Relaxed structures: P43212 ZnP2(001) on Fm-3m Ar(100)

1 cell of ZnP2(001) on 2 of Ar(100), with [010] along [001]; the film is strained by +2.8% and +2.8% in the plane and −1.9% along its normal. The learned potential PET-MAD placed the film on the substrate, for up to three pairs of terminations. DFT then relaxed up to 6 Å on each side of the interface, with the rest of the substrate held and the rest of the film rigid, and the same atoms of each slab alone.

The interface (14 Ar, 16 P and 8 Zn atoms), relaxed in r2SCAN+rVV10:
38
Lattice="3.6603 3.6603 0 -3.6603 3.6603 0 0 0 50.4" pbc="T T F"
Ar -0.056 3.652 7.627
Ar 3.604 3.652 7.627
Ar 1.801 1.823 10.367
Ar 1.801 5.484 10.367
Ar 0 0 13.095
Ar 0 3.66 13.095
Ar -1.83 1.83 15.683
Ar 1.83 1.83 15.683
Ar 0 0 18.271
Ar 0 3.66 18.271
Ar -1.806 5.46 20.976
Ar 1.859 5.459 20.983
Ar 0.04 3.627 23.66
Ar 0.042 7.257 23.712
P 1.667 1.788 26.588
Zn -0.647 1.828 27.012
P -1.676 3.731 27.897
P 2.08 3.53 27.956
P 0.209 6.751 29.129
Zn 0.218 4.332 29.255
Zn 0.082 0.672 31.122
P 0.089 3.089 31.25
P 1.871 3.575 32.422
P -1.706 3.672 32.462
P -1.216 5.439 33.631
Zn 1.204 5.451 33.765
Zn 1.211 1.653 35.623
P -1.205 1.656 35.754
P -1.692 3.44 36.922
P 1.869 3.527 36.963
P 0.1 4.023 38.131
Zn 0.092 6.444 38.267
Zn 0.201 2.776 40.117
P 0.187 0.376 40.241
P 2.06 3.571 41.414
P -1.696 3.385 41.471
Zn -0.659 5.279 42.351
P 1.641 5.322 42.777

The strained slab of P43212 ZnP2(001) alone (16 P and 8 Zn atoms), relaxed in r2SCAN+rVV10:
24
Lattice="3.6603 3.6603 0 -3.6603 3.6603 0 0 0 30.24" pbc="T T F"
P 1.674 1.788 7.013
Zn -0.635 1.831 7.457
P -1.669 3.736 8.328
P 2.087 3.53 8.385
P 0.215 6.752 9.558
Zn 0.226 4.335 9.685
Zn 0.092 0.676 11.547
P 0.1 3.091 11.676
P 1.883 3.58 12.845
P -1.695 3.678 12.885
P -1.204 5.445 14.054
Zn 1.216 5.457 14.188
Zn 1.223 1.658 16.046
P -1.194 1.661 16.176
P -1.68 3.445 17.345
P 1.88 3.533 17.386
P 0.112 4.029 18.554
Zn 0.103 6.45 18.69
Zn 0.212 2.782 20.54
P 0.198 0.382 20.664
P 2.071 3.576 21.837
P -1.684 3.39 21.894
Zn -0.647 5.285 22.774
P 1.653 5.328 23.2
